Relaxed structures from a DFT study of interstitial H near the interface of pseudomorphic Al0.25Ga0.75N on GaN(0001)

They can include metastable forms and reference structures, such as a clean host or a free molecule. Learned potentials proposed many of the starting structures, and made any amorphous part.

A periodic cell (Al20Ga140HN160, charge -1), relaxed in r2SCAN:
321
Lattice="12.7344 0 0 0 11.0283 0 0 0 25.7721" pbc="T T T"
N 0.001 1.841 0.699
N 3.186 1.844 0.659
N 6.362 1.846 0.704
N 9.547 1.84 0.654
N 1.591 4.598 0.705
N 4.775 4.595 0.714
N 7.953 4.598 0.705
N 11.143 4.601 0.7
N 0.003 7.359 0.66
N 3.182 7.353 0.713
N 6.365 7.352 0.667
N 9.545 7.361 0.705
N 1.593 10.106 0.704
N 4.772 10.109 0.71
N 7.958 10.106 0.704
N 11.139 10.109 0.702
Ga 1.601 0.921 1.327
Ga 4.769 0.924 1.341
Ga 7.957 0.921 1.327
Ga 11.136 0.924 1.33
Ga -0.001 3.68 1.343
Ga 3.179 3.673 1.347
Ga 9.548 3.674 1.331
Ga 1.583 6.436 1.347
Ga 4.779 6.436 1.346
Ga 7.954 6.436 1.347
Ga 11.146 6.448 1.329
Ga 6.366 9.184 1.343
Ga 12.731 9.19 1.344
Ga 6.368 3.679 1.358
Ga 3.182 9.19 1.354
Ga 9.551 9.196 1.356
N 1.609 0.913 3.266
N 4.772 0.919 3.291
N 7.942 0.913 3.267
N 11.139 0.926 3.271
N 3.177 3.677 3.299
N 6.37 3.68 3.306
N 9.55 3.678 3.272
N 12.731 3.679 3.279
N 1.584 6.432 3.299
N 4.776 6.432 3.297
N 7.96 6.433 3.299
N 11.143 6.46 3.268
N 3.183 9.185 3.301
N 6.364 9.183 3.294
N 9.552 9.203 3.302
N 12.73 9.201 3.295
Ga 0.012 1.833 3.905
Ga 3.182 1.838 3.937
Ga 6.366 1.837 3.934
Ga 9.536 1.834 3.909
Ga 4.773 4.592 3.943
Ga 11.14 4.617 3.906
Ga 3.179 7.346 3.94
Ga 6.368 7.347 3.943
Ga 9.552 7.363 3.937
Ga 12.73 7.364 3.941
Ga 1.592 10.113 3.934
Ga 4.775 10.108 3.936
Ga 7.954 10.113 3.934
Ga 1.574 4.589 3.959
Ga 7.975 4.59 3.959
Ga 11.142 10.134 3.958
N 0.073 1.799 5.817
N 9.475 1.8 5.819
N 11.14 4.689 5.818
N 3.197 1.839 5.888
N 6.351 1.839 5.887
N 1.555 4.578 5.908
N 4.773 4.589 5.895
N 7.992 4.579 5.908
N 3.18 7.339 5.893
N 6.367 7.34 5.895
N 0.005 7.382 5.891
N 9.542 7.382 5.89
N 1.605 10.1 5.887
N 4.774 10.103 5.89
N 7.942 10.101 5.887
N 11.141 10.159 5.907
Ga 1.608 0.912 6.511
Ga 4.774 0.919 6.526
Ga 7.939 0.913 6.511
Ga 3.161 3.679 6.526
Ga 6.386 3.679 6.526
Ga 1.575 6.418 6.526
Ga 4.773 6.424 6.528
Ga 7.973 6.418 6.526
Ga 11.14 6.465 6.511
Ga 3.182 9.179 6.526
Ga 6.365 9.179 6.526
Ga 9.558 9.221 6.527
Ga 12.724 9.221 6.527
Ga 11.142 1.048 6.558
Ga 9.656 3.62 6.558
Ga 12.624 3.618 6.559
H 11.143 2.763 7.187
N 1.588 0.922 8.477
N 4.774 0.922 8.485
N 7.959 0.922 8.477
N 11.141 0.874 8.539
N 0.04 3.703 8.543
N 3.189 3.679 8.486
N 6.359 3.679 8.488
N 9.508 3.702 8.539
N 1.598 6.441 8.486
N 4.774 6.436 8.486
N 7.95 6.441 8.486
N 11.141 6.432 8.478
N 0.002 9.185 8.487
N 3.184 9.195 8.486
N 6.364 9.196 8.484
N 9.545 9.184 8.489
Ga 3.178 1.842 9.111
Ga 6.37 1.84 9.114
Ga 9.559 1.846 9.116
Ga 12.723 1.845 9.118
Ga 1.611 4.609 9.134
Ga 4.773 4.596 9.116
Ga 7.94 4.608 9.133
Ga 11.14 4.587 9.118
Ga 0 7.347 9.111
Ga 9.548 7.346 9.113
Ga 3.183 7.358 9.116
Ga 6.365 7.359 9.114
Ga 1.585 10.115 9.114
Ga 4.775 10.115 9.115
Ga 7.96 10.115 9.114
Ga 11.142 10.089 9.133
N 0.001 1.836 11.087
N 3.182 1.841 11.072
N 6.366 1.838 11.077
N 9.547 1.839 11.082
N 1.604 4.605 11.097
N 4.772 4.6 11.079
N 7.948 4.605 11.097
N 11.139 4.601 11.087
N 9.547 7.349 11.078
N 0.001 7.351 11.073
N 3.184 7.355 11.079
N 6.364 7.357 11.073
N 1.588 10.113 11.078
N 4.776 10.115 11.077
N 7.955 10.113 11.078
N 11.143 10.099 11.097
Ga 1.591 0.923 11.711
Ga 4.772 0.924 11.709
Ga 7.96 0.923 11.711
Ga 11.139 0.918 11.707
Ga 0.002 3.68 11.696
Ga 3.185 3.676 11.717
Ga 6.362 3.678 11.706
Ga 9.546 3.679 11.707
Ga 1.591 6.439 11.716
Ga 4.775 6.437 11.711
Ga 7.953 6.439 11.716
Ga 11.143 6.436 11.711
Ga 0.001 9.186 11.715
Ga 3.182 9.195 11.698
Ga 6.365 9.193 11.71
Ga 9.547 9.188 11.704
N 1.623 0.939 13.677
N 4.743 0.939 13.674
N 7.987 0.938 13.677
N 11.11 0.938 13.676
N 3.184 3.641 13.681
N 9.548 3.643 13.676
N -0.001 3.679 13.652
N 6.363 3.677 13.657
N 1.56 6.456 13.681
N 4.805 6.454 13.676
N 7.925 6.456 13.68
N 11.172 6.455 13.678
N 0.001 9.155 13.68
N 3.183 9.193 13.651
N 6.364 9.157 13.675
N 9.546 9.191 13.656
Al 3.183 1.839 14.276
Ga 6.365 1.84 14.288
Al 9.549 1.84 14.272
Ga 12.732 1.841 14.283
Ga 1.59 4.597 14.285
Ga 4.774 4.598 14.289
Ga 7.957 4.597 14.285
Ga 11.141 4.597 14.284
Ga 3.183 7.356 14.287
Al 6.365 7.356 14.276
Ga 9.549 7.354 14.289
Al 12.733 7.354 14.277
Ga 1.591 10.112 14.287
Ga 4.773 10.112 14.286
Ga 7.956 10.112 14.287
Ga 11.141 10.111 14.284
N 3.183 1.84 16.172
N 9.549 1.84 16.169
N -0.001 1.876 16.245
N 6.365 1.876 16.247
N 1.56 4.58 16.246
N 4.805 4.58 16.248
N 7.926 4.58 16.246
N 11.172 4.58 16.245
N 3.183 7.391 16.247
N 6.365 7.355 16.171
N 9.549 7.39 16.248
N 12.733 7.354 16.173
N 1.622 10.094 16.247
N 4.743 10.094 16.245
N 7.987 10.094 16.247
N 11.11 10.093 16.245
Ga 1.596 0.925 16.846
Ga 4.768 0.924 16.848
Ga 7.963 0.925 16.846
Ga 11.135 0.925 16.844
Ga 3.182 3.672 16.847
Al 6.365 3.678 16.843
Ga 9.549 3.672 16.845
Al 12.733 3.678 16.841
Ga 1.585 6.439 16.847
Ga 4.78 6.44 16.848
Ga 7.951 6.439 16.846
Ga 11.147 6.438 16.847
Al 3.182 9.193 16.843
Ga 6.365 9.186 16.847
Al 9.549 9.193 16.843
Ga 12.732 9.186 16.846
N 6.365 3.678 18.735
N 12.733 3.679 18.734
N 3.182 9.192 18.735
N 9.549 9.193 18.734
N 1.623 0.941 18.804
N 4.74 0.94 18.805
N 7.99 0.941 18.804
N 11.108 0.941 18.803
N 3.182 3.64 18.804
N 9.549 3.64 18.803
N 1.558 6.455 18.804
N 4.807 6.455 18.805
N 7.923 6.455 18.804
N 11.174 6.455 18.804
N 6.365 9.154 18.805
N 12.733 9.154 18.804
Al 3.182 1.84 19.407
Ga 6.365 1.847 19.408
Al 9.549 1.841 19.406
Ga 12.733 1.847 19.407
Ga 1.584 4.594 19.408
Ga 4.779 4.594 19.409
Ga 7.952 4.594 19.408
Ga 11.146 4.594 19.407
Ga 3.182 7.361 19.409
Al 6.365 7.354 19.408
Ga 9.549 7.361 19.407
Al 12.733 7.354 19.406
Ga 1.596 10.108 19.408
Ga 4.768 10.108 19.409
Ga 7.963 10.108 19.408
Ga 11.135 10.108 19.407
N 3.183 1.841 21.294
N 9.549 1.84 21.293
N -0.001 7.354 21.294
N 6.365 7.354 21.295
N -0.001 1.879 21.363
N 6.365 1.879 21.364
N 1.558 4.579 21.364
N 4.807 4.579 21.364
N 7.924 4.579 21.364
N 11.174 4.579 21.364
N 3.183 7.392 21.365
N 9.549 7.393 21.363
N 1.624 10.092 21.364
N 4.741 10.092 21.365
N 7.989 10.092 21.364
N 11.108 10.092 21.362
Ga 1.597 0.925 21.97
Ga 4.767 0.925 21.971
Ga 7.963 0.925 21.97
Ga 11.134 0.925 21.969
Ga 3.182 3.671 21.971
Al 6.365 3.679 21.971
Ga 9.549 3.671 21.97
Al 12.733 3.679 21.97
Ga 1.584 6.439 21.971
Ga 4.78 6.439 21.974
Ga 7.95 6.439 21.971
Ga 11.147 6.44 21.971
Al 3.182 9.192 21.973
Ga 6.365 9.184 21.972
Al 9.549 9.193 21.969
Ga 12.733 9.185 21.969
N 1.627 0.941 23.923
N 4.739 0.94 23.923
N 7.99 0.941 23.923
N 11.106 0.941 23.92
N 3.183 3.639 23.923
N 9.548 3.639 23.921
N -0.001 3.68 23.858
N 6.364 3.679 23.86
N 1.556 6.456 23.923
N 4.808 6.455 23.928
N 7.921 6.456 23.923
N 11.176 6.458 23.923
N 3.183 9.191 23.862
N 6.364 9.15 23.925
N 9.549 9.193 23.858
N 12.733 9.152 23.92
Ga -0.001 1.845 24.528
Al 3.184 1.842 24.539
Ga 6.364 1.846 24.531
Al 9.548 1.84 24.536
Ga 1.587 4.596 24.532
Ga 4.778 4.594 24.537
Ga 7.952 4.596 24.532
Ga 11.145 4.597 24.528
Al 0 7.356 24.539
Ga 3.182 7.358 24.537
Al 6.365 7.353 24.544
Ga 9.547 7.361 24.532
Ga 1.594 10.107 24.53
Ga 4.77 10.108 24.534
Ga 7.961 10.107 24.53
Ga 11.137 10.108 24.529

A periodic cell (Al20Ga140HN160, charge +1), relaxed in r2SCAN:
321
Lattice="12.7344 0 0 0 11.0283 0 0 0 25.7721" pbc="T T T"
N 3.18 1.841 0.665
N 6.362 1.843 0.711
N 9.544 1.839 0.663
N 12.73 1.842 0.713
N 1.586 4.597 0.713
N 4.773 4.598 0.71
N 7.95 4.598 0.709
N 11.139 4.597 0.713
N 3.181 7.358 0.71
N 6.363 7.355 0.665
N 9.544 7.358 0.709
N 12.731 7.357 0.664
N 1.59 10.111 0.711
N 4.77 10.112 0.711
N 7.955 10.111 0.71
N 11.136 10.11 0.709
Ga 1.594 0.924 1.327
Ga 4.766 0.924 1.331
Ga 7.957 0.924 1.329
Ga 11.13 0.923 1.325
Ga 3.181 3.672 1.327
Ga 6.361 3.678 1.341
Ga 9.541 3.671 1.322
Ga 12.729 3.679 1.339
Ga 1.584 6.442 1.325
Ga 4.777 6.439 1.33
Ga 7.948 6.439 1.329
Ga 11.142 6.444 1.322
Ga 3.18 9.194 1.342
Ga 6.362 9.187 1.33
Ga 9.545 9.194 1.34
Ga 12.73 9.189 1.328
N 1.59 0.922 3.289
N 4.766 0.924 3.292
N 7.953 0.923 3.29
N 11.131 0.92 3.286
N 3.18 3.676 3.29
N 6.359 3.678 3.297
N 9.537 3.674 3.284
N 12.726 3.681 3.304
N 1.586 6.443 3.287
N 4.772 6.438 3.291
N 7.951 6.437 3.29
N 11.138 6.446 3.284
N 3.179 9.195 3.299
N 6.361 9.191 3.29
N 9.544 9.194 3.297
N 12.729 9.193 3.29
Ga 3.178 1.841 3.926
Ga 6.36 1.84 3.922
Ga 9.541 1.838 3.92
Ga 12.727 1.829 3.902
Ga 1.596 4.606 3.902
Ga 4.771 4.6 3.921
Ga 7.949 4.599 3.918
Ga 11.12 4.608 3.887
Ga 3.182 7.357 3.921
Ga 6.362 7.357 3.925
Ga 9.542 7.357 3.918
Ga 12.73 7.358 3.92
Ga 1.587 10.111 3.92
Ga 4.772 10.114 3.923
Ga 7.951 10.113 3.921
Ga 11.136 10.11 3.919
N 3.172 1.845 5.891
N 6.359 1.84 5.882
N 9.543 1.838 5.882
N 12.721 1.841 5.874
N 1.584 4.606 5.874
N 4.768 4.601 5.884
N 7.949 4.598 5.88
N 11.104 4.617 5.859
N 3.181 7.357 5.883
N 6.364 7.356 5.884
N 9.544 7.357 5.88
N 12.731 7.357 5.882
N 1.585 10.114 5.883
N 4.771 10.115 5.883
N 7.953 10.112 5.882
N 11.137 10.111 5.881
Ga 12.689 3.703 6.359
Ga 1.583 0.918 6.51
Ga 4.769 0.923 6.518
Ga 7.948 0.918 6.514
Ga 11.13 0.917 6.509
Ga 3.182 3.686 6.51
Ga 6.359 3.676 6.513
Ga 9.531 3.673 6.501
Ga 1.591 6.445 6.51
Ga 4.773 6.439 6.517
Ga 7.953 6.435 6.513
Ga 11.136 6.45 6.501
Ga 3.183 9.197 6.513
Ga 6.362 9.194 6.516
Ga 9.542 9.194 6.512
Ga 12.729 9.196 6.515
H 0.956 3.119 8.1
N 0.115 3.612 8.431
N 1.574 0.93 8.48
N 4.767 0.927 8.475
N 7.952 0.915 8.472
N 11.115 0.896 8.472
N 3.172 3.688 8.481
N 6.374 3.673 8.473
N 9.574 3.664 8.464
N 4.778 6.435 8.475
N 7.964 6.426 8.471
N 11.165 6.417 8.464
N 1.602 6.468 8.473
N 3.187 9.204 8.473
N 6.365 9.19 8.473
N 9.546 9.175 8.473
N 12.731 9.195 8.474
Ga 3.185 1.839 9.127
Ga 6.363 1.834 9.116
Ga 9.534 1.824 9.118
Ga 4.79 4.598 9.114
Ga 7.959 4.593 9.112
Ga 11.087 4.625 9.128
Ga 9.548 7.345 9.112
Ga 0.006 7.367 9.118
Ga 3.206 7.378 9.117
Ga 6.372 7.353 9.111
Ga 1.596 10.104 9.115
Ga 4.781 10.117 9.116
Ga 7.954 10.104 9.114
Ga 11.128 10.084 9.118
Ga 12.68 1.707 9.194
Ga 1.683 4.707 9.192
N 11.163 4.583 11.047
N 3.182 1.84 11.072
N 6.369 1.834 11.068
N 9.552 1.833 11.064
N 12.728 1.823 11.101
N 1.605 4.608 11.101
N 4.779 4.596 11.067
N 7.973 4.591 11.063
N 6.374 7.349 11.062
N 9.56 7.34 11.064
N 0.006 7.353 11.065
N 3.189 7.352 11.07
N 1.591 10.11 11.069
N 4.781 10.112 11.069
N 7.96 10.106 11.068
N 11.144 10.106 11.07
Ga 1.605 0.91 11.732
Ga 4.778 0.918 11.717
Ga 7.957 0.914 11.715
Ga 11.124 0.905 11.738
Ga 0.013 3.67 11.714
Ga 3.202 3.671 11.731
Ga 6.374 3.673 11.702
Ga 9.553 3.665 11.714
Ga 4.784 6.435 11.715
Ga 7.961 6.43 11.712
Ga 11.154 6.435 11.715
Ga 1.598 6.455 11.738
Ga 0.001 9.191 11.719
Ga 3.19 9.193 11.706
Ga 6.369 9.186 11.713
Ga 9.55 9.182 11.704
N 0.004 3.674 13.647
N 6.372 3.675 13.644
N 3.185 9.191 13.647
N 9.553 9.186 13.645
N 1.625 0.935 13.678
N 4.746 0.937 13.671
N 7.992 0.935 13.669
N 11.11 0.933 13.681
N 3.188 3.64 13.677
N 9.558 3.639 13.664
N 7.931 6.448 13.666
N 11.178 6.445 13.665
N 1.564 6.454 13.681
N 4.809 6.45 13.669
N 0.001 9.153 13.671
N 6.369 9.153 13.668
Ga 0.002 1.835 14.299
Al 3.188 1.836 14.286
Ga 6.369 1.838 14.293
Al 9.55 1.837 14.283
Ga 1.596 4.595 14.298
Ga 4.782 4.596 14.295
Ga 7.962 4.594 14.291
Ga 11.146 4.593 14.297
Ga 9.553 7.349 14.291
Al 0.001 7.352 14.284
Ga 3.191 7.355 14.298
Al 6.371 7.351 14.277
Ga 1.595 10.105 14.298
Ga 4.778 10.108 14.293
Ga 7.961 10.107 14.292
Ga 11.142 10.103 14.299
N 3.185 1.838 16.173
N 9.551 1.839 16.17
N 0.001 1.874 16.246
N 6.368 1.873 16.243
N 1.562 4.577 16.246
N 4.809 4.577 16.245
N 7.93 4.576 16.241
N 11.175 4.576 16.244
N 0 7.352 16.171
N 3.186 7.388 16.247
N 6.369 7.351 16.167
N 9.553 7.386 16.242
N 1.623 10.09 16.247
N 4.746 10.091 16.244
N 7.991 10.091 16.243
N 11.112 10.09 16.247
Al 6.369 3.676 16.848
Al 9.551 9.189 16.849
Ga 1.599 0.922 16.855
Ga 4.771 0.922 16.854
Ga 7.965 0.922 16.853
Ga 11.136 0.922 16.854
Al 0.001 3.676 16.851
Ga 3.186 3.669 16.855
Ga 9.551 3.669 16.855
Ga 1.587 6.437 16.854
Ga 4.784 6.437 16.854
Ga 7.954 6.436 16.852
Ga 11.149 6.436 16.855
Ga 0 9.182 16.856
Al 3.185 9.19 16.85
Ga 6.368 9.182 16.852
N -0.001 3.676 18.738
N 6.367 3.676 18.736
N 3.183 9.191 18.738
N 9.55 9.19 18.737
N 1.624 0.939 18.808
N 4.742 0.938 18.806
N 7.992 0.938 18.806
N 11.109 0.938 18.806
N 3.183 3.639 18.807
N 9.55 3.639 18.806
N 1.558 6.453 18.807
N 4.809 6.453 18.806
N 7.926 6.452 18.805
N 11.175 6.452 18.807
N -0.001 9.152 18.808
N 6.367 9.152 18.805
Ga -0.001 1.845 19.414
Al 3.183 1.839 19.412
Ga 6.367 1.845 19.412
Al 9.55 1.838 19.411
Ga 1.586 4.592 19.414
Ga 4.781 4.592 19.413
Ga 7.953 4.592 19.413
Ga 11.148 4.592 19.414
Al 0 7.352 19.412
Ga 3.184 7.359 19.413
Al 6.367 7.353 19.41
Ga 9.55 7.359 19.413
Ga 1.597 10.106 19.414
Ga 4.77 10.106 19.413
Ga 7.964 10.106 19.412
Ga 11.136 10.106 19.413
N 3.182 1.839 21.299
N 9.549 1.839 21.299
N 6.366 7.353 21.298
N 12.733 7.353 21.3
N 6.365 1.877 21.368
N 12.733 1.877 21.37
N 1.557 4.577 21.37
N 4.806 4.577 21.369
N 7.924 4.577 21.369
N 11.174 4.577 21.37
N 3.182 7.391 21.369
N 9.549 7.391 21.369
N 1.623 10.092 21.369
N 4.741 10.091 21.369
N 7.99 10.091 21.368
N 11.108 10.091 21.369
Ga 1.597 0.924 21.972
Ga 4.767 0.924 21.971
Ga 7.963 0.924 21.971
Ga 11.134 0.924 21.972
Ga 3.182 3.67 21.972
Al 6.365 3.677 21.972
Ga 9.549 3.67 21.972
Al 12.732 3.677 21.973
Ga 1.584 6.438 21.972
Ga 4.78 6.438 21.971
Ga 7.95 6.438 21.971
Ga 11.147 6.438 21.972
Al 3.182 9.192 21.973
Ga 6.365 9.184 21.971
Al 9.548 9.192 21.972
Ga 12.732 9.184 21.971
N 1.623 0.941 23.93
N 4.737 0.941 23.928
N 7.99 0.941 23.928
N 11.105 0.941 23.929
N 3.18 3.638 23.929
N 9.547 3.638 23.929
N 6.363 3.678 23.865
N 12.731 3.678 23.867
N 1.554 6.455 23.929
N 4.807 6.455 23.928
N 7.92 6.455 23.928
N 11.174 6.455 23.929
N 3.181 9.192 23.865
N 6.364 9.152 23.928
N 9.547 9.193 23.865
N 12.731 9.152 23.928
Al 3.181 1.84 24.536
Ga 6.364 1.844 24.527
Al 9.546 1.839 24.535
Ga 12.731 1.844 24.528
Ga 1.585 4.595 24.528
Ga 4.776 4.596 24.527
Ga 7.951 4.595 24.526
Ga 11.142 4.595 24.527
Ga 3.182 7.359 24.527
Al 6.364 7.355 24.537
Ga 9.546 7.359 24.526
Al 12.732 7.355 24.535
Ga 1.593 10.109 24.527
Ga 4.769 10.109 24.528
Ga 7.959 10.109 24.527
Ga 11.135 10.108 24.526

A periodic cell (Al20Ga140HN160, net moment 1 μB), relaxed in r2SCAN:
321
Lattice="12.7344 0 0 0 11.0283 0 0 0 25.7721" pbc="T T T"
N 0.001 1.835 0.698
N 3.185 1.839 0.658
N 6.365 1.841 0.704
N 9.549 1.833 0.652
N 1.596 4.592 0.695
N 4.777 4.596 0.703
N 7.95 4.592 0.695
N 11.144 4.596 0.72
N 3.188 7.359 0.698
N 6.362 7.357 0.652
N 9.551 7.354 0.72
N 12.732 7.352 0.673
N 1.6 10.112 0.698
N 4.773 10.11 0.705
N 7.953 10.112 0.698
N 11.14 10.116 0.695
Ga 1.601 0.923 1.326
Ga 4.77 0.922 1.33
Ga 7.959 0.923 1.327
Ga 11.137 0.926 1.325
Ga 0.013 3.668 1.319
Ga 3.188 3.669 1.328
Ga 6.362 3.675 1.34
Ga 9.536 3.662 1.307
Ga 1.602 6.431 1.307
Ga 4.78 6.437 1.327
Ga 7.938 6.431 1.307
Ga 11.147 6.437 1.334
Ga 0.002 9.202 1.307
Ga 3.185 9.192 1.34
Ga 6.364 9.186 1.328
Ga 9.547 9.208 1.319
N 1.6 0.922 3.284
N 4.773 0.92 3.287
N 7.954 0.922 3.284
N 11.14 0.925 3.285
N 0.022 3.659 3.27
N 3.186 3.674 3.285
N 6.364 3.676 3.293
N 9.527 3.657 3.263
N 1.616 6.425 3.263
N 4.777 6.433 3.284
N 7.93 6.425 3.263
N 0.005 9.218 3.263
N 3.184 9.19 3.293
N 6.366 9.188 3.286
N 9.545 9.22 3.271
N 11.144 6.435 3.358
Ga 11.141 4.51 3.838
Ga 0.074 7.396 3.842
Ga 9.476 7.395 3.838
Ga 0.008 1.826 3.925
Ga 3.188 1.84 3.93
Ga 6.362 1.839 3.927
Ga 9.542 1.826 3.929
Ga 1.6 4.592 3.921
Ga 4.774 4.596 3.927
Ga 7.951 4.592 3.921
Ga 3.196 7.354 3.926
Ga 6.354 7.355 3.93
Ga 1.603 10.121 3.926
Ga 4.776 10.112 3.927
Ga 7.946 10.121 3.926
Ga 11.143 10.118 3.921
N 11.141 4.552 5.826
Ga 11.142 6.434 5.837
N 0.038 7.376 5.828
N 9.512 7.375 5.827
N 0 1.839 5.883
N 3.183 1.84 5.885
N 6.366 1.84 5.883
N 9.549 1.84 5.885
N 1.588 4.598 5.879
N 4.774 4.597 5.883
N 7.961 4.598 5.879
N 3.182 7.352 5.883
N 6.367 7.352 5.885
N 1.589 10.11 5.883
N 4.775 10.11 5.883
N 7.959 10.11 5.883
N 11.142 10.108 5.879
Ga 1.594 0.92 6.524
Ga 4.775 0.92 6.524
Ga 7.954 0.92 6.524
Ga 11.142 0.922 6.524
Ga 0.009 3.674 6.526
Ga 3.185 3.676 6.524
Ga 6.364 3.676 6.524
Ga 9.541 3.674 6.526
Ga 1.599 6.428 6.526
Ga 4.774 6.433 6.524
Ga 7.951 6.428 6.526
Ga 3.184 9.191 6.525
Ga 6.365 9.192 6.525
Ga 9.551 9.201 6.526
Ga 12.732 9.202 6.526
H 11.135 6.431 7.739
N 1.593 0.921 8.478
N 4.775 0.921 8.479
N 7.957 0.921 8.478
N 11.142 0.916 8.48
N 3.18 3.68 8.479
N 6.37 3.68 8.481
N 9.555 3.678 8.48
N 12.73 3.678 8.482
N 1.587 6.436 8.479
N 4.775 6.432 8.478
N 7.963 6.436 8.48
N 0 9.187 8.48
N 3.183 9.191 8.482
N 6.367 9.191 8.479
N 9.55 9.187 8.482
N 11.141 6.433 8.749
Ga 0.003 1.83 9.123
Ga 3.185 1.841 9.118
Ga 6.365 1.839 9.121
Ga 9.547 1.831 9.12
Ga 1.593 4.596 9.128
Ga 4.774 4.596 9.121
Ga 7.959 4.596 9.128
Ga 3.19 7.353 9.122
Ga 6.36 7.354 9.12
Ga 1.596 10.116 9.122
Ga 4.776 10.113 9.121
Ga 7.952 10.116 9.122
Ga 11.143 10.109 9.128
Ga 11.141 4.529 9.188
Ga 0.057 7.386 9.184
Ga 9.492 7.385 9.189
N 0 1.836 11.078
N 3.183 1.84 11.07
N 6.366 1.837 11.076
N 9.549 1.839 11.072
N 1.591 4.598 11.082
N 4.772 4.598 11.076
N 7.962 4.598 11.081
N 11.139 4.584 11.12
N 3.183 7.35 11.077
N 0.01 7.36 11.114
N 6.366 7.352 11.072
N 9.539 7.357 11.12
N 1.588 10.112 11.077
N 4.777 10.111 11.076
N 7.956 10.112 11.077
N 11.144 10.11 11.082
Ga 1.595 0.921 11.719
Ga 4.773 0.921 11.716
Ga 7.957 0.921 11.719
Ga 11.14 0.922 11.721
Ga 0.008 3.67 11.727
Ga 3.184 3.675 11.719
Ga 6.364 3.676 11.707
Ga 9.541 3.667 11.738
Ga 1.6 6.431 11.738
Ga 4.776 6.435 11.719
Ga 7.946 6.431 11.738
Ga 11.143 6.435 11.738
Ga 0.002 9.2 11.738
Ga 3.183 9.191 11.707
Ga 6.365 9.189 11.718
Ga 9.547 9.203 11.728
N 1.623 0.938 13.678
N 4.744 0.938 13.676
N 7.989 0.938 13.678
N 11.111 0.939 13.68
N 3.184 3.641 13.677
N 9.547 3.639 13.691
N 0.003 3.675 13.667
N 6.366 3.677 13.653
N 7.924 6.45 13.69
N 1.563 6.45 13.69
N 4.806 6.452 13.678
N 11.173 6.452 13.69
N 0 9.159 13.691
N 3.183 9.191 13.653
N 6.367 9.155 13.677
N 9.55 9.195 13.667
Ga 0.001 1.836 14.3
Al 3.184 1.839 14.281
Ga 6.366 1.839 14.293
Al 9.549 1.837 14.287
Ga 1.595 4.594 14.303
Ga 4.775 4.596 14.294
Ga 7.954 4.594 14.303
Ga 11.142 4.594 14.301
Al 0.001 7.354 14.289
Ga 3.186 7.355 14.299
Al 6.364 7.354 14.286
Ga 9.548 7.354 14.301
Ga 1.595 10.112 14.299
Ga 4.774 10.11 14.293
Ga 7.955 10.112 14.299
Ga 11.142 10.114 14.304
N 3.183 1.839 16.173
N 9.55 1.838 16.178
N 6.366 1.875 16.249
N 4.806 4.578 16.25
N 0 7.353 16.18
N 6.366 7.354 16.177
N 4.744 10.092 16.248
N -0.001 1.874 16.254
N 1.561 4.578 16.255
N 7.926 4.578 16.255
N 11.173 4.578 16.255
N 3.184 7.39 16.252
N 9.55 7.389 16.255
N 1.623 10.093 16.253
N 7.988 10.093 16.253
N 11.111 10.093 16.256
Al 6.365 3.676 16.85
Al 3.184 9.192 16.85
Ga 1.599 0.924 16.854
Ga 4.769 0.923 16.85
Ga 7.963 0.924 16.854
Ga 11.136 0.924 16.857
Al 0 3.676 16.851
Ga 3.184 3.669 16.854
Ga 9.55 3.669 16.855
Ga 1.586 6.438 16.855
Ga 4.781 6.437 16.854
Ga 7.951 6.438 16.855
Ga 11.148 6.438 16.855
Ga 0 9.184 16.855
Ga 6.365 9.185 16.854
Al 9.549 9.192 16.851
N -0.001 3.677 18.741
N 6.366 3.677 18.739
N 3.183 9.191 18.739
N 9.55 9.191 18.741
N 1.625 0.939 18.809
N 4.742 0.939 18.806
N 7.991 0.939 18.809
N 11.109 0.939 18.812
N 3.183 3.639 18.809
N 9.55 3.639 18.811
N 1.558 6.453 18.81
N 4.808 6.453 18.809
N 7.925 6.453 18.81
N 11.175 6.453 18.811
N 0 9.153 18.811
N 6.366 9.153 18.809
Ga 0 1.846 19.411
Al 3.184 1.839 19.408
Ga 6.366 1.845 19.409
Al 9.55 1.839 19.41
Ga 1.586 4.593 19.411
Ga 4.78 4.593 19.409
Ga 7.952 4.593 19.411
Ga 11.148 4.593 19.412
Al 0 7.353 19.411
Ga 3.183 7.36 19.41
Al 6.367 7.353 19.409
Ga 9.55 7.36 19.412
Ga 1.597 10.107 19.41
Ga 4.769 10.108 19.409
Ga 7.964 10.107 19.41
Ga 11.136 10.106 19.412
N 3.184 1.839 21.295
N 9.55 1.84 21.297
N -0.001 7.353 21.299
N 6.367 7.353 21.297
N 0 1.878 21.367
N 6.366 1.877 21.365
N 1.558 4.577 21.369
N 4.808 4.577 21.365
N 7.926 4.577 21.369
N 11.175 4.578 21.37
N 3.183 7.391 21.367
N 9.551 7.391 21.369
N 1.624 10.091 21.367
N 4.742 10.092 21.365
N 7.992 10.091 21.367
N 11.109 10.09 21.369
Ga 1.599 0.924 21.965
Ga 4.769 0.923 21.967
Ga 7.964 0.924 21.965
Ga 11.136 0.924 21.964
Al -0.001 3.677 21.97
Ga 3.184 3.669 21.965
Al 6.365 3.676 21.967
Ga 9.551 3.67 21.969
Ga 1.585 6.439 21.969
Ga 4.782 6.437 21.965
Ga 7.952 6.439 21.968
Ga 11.149 6.438 21.971
Ga 0 9.183 21.969
Al 3.184 9.192 21.967
Ga 6.365 9.184 21.965
Al 9.549 9.191 21.97
N 1.628 0.941 23.921
N 4.74 0.94 23.923
N 7.992 0.941 23.921
N 11.107 0.941 23.919
N 3.185 3.636 23.921
N 9.552 3.637 23.927
N 6.364 3.676 23.858
N 12.732 3.678 23.863
N 1.556 6.456 23.927
N 4.81 6.453 23.92
N 7.924 6.456 23.927
N 11.177 6.455 23.931
N 0.001 9.15 23.927
N 3.185 9.192 23.857
N 6.365 9.152 23.921
N 9.549 9.19 23.863
Ga 0.001 1.84 24.518
Al 3.185 1.839 24.532
Ga 6.365 1.843 24.523
Al 9.55 1.836 24.527
Ga 1.592 4.592 24.515
Ga 4.779 4.594 24.522
Ga 7.951 4.592 24.516
Ga 11.146 4.595 24.527
Al -0.001 7.353 24.536
Ga 3.187 7.36 24.518
Al 6.364 7.355 24.528
Ga 9.551 7.357 24.527
Ga 1.6 10.11 24.518
Ga 4.771 10.109 24.524
Ga 7.958 10.11 24.518
Ga 11.138 10.111 24.515
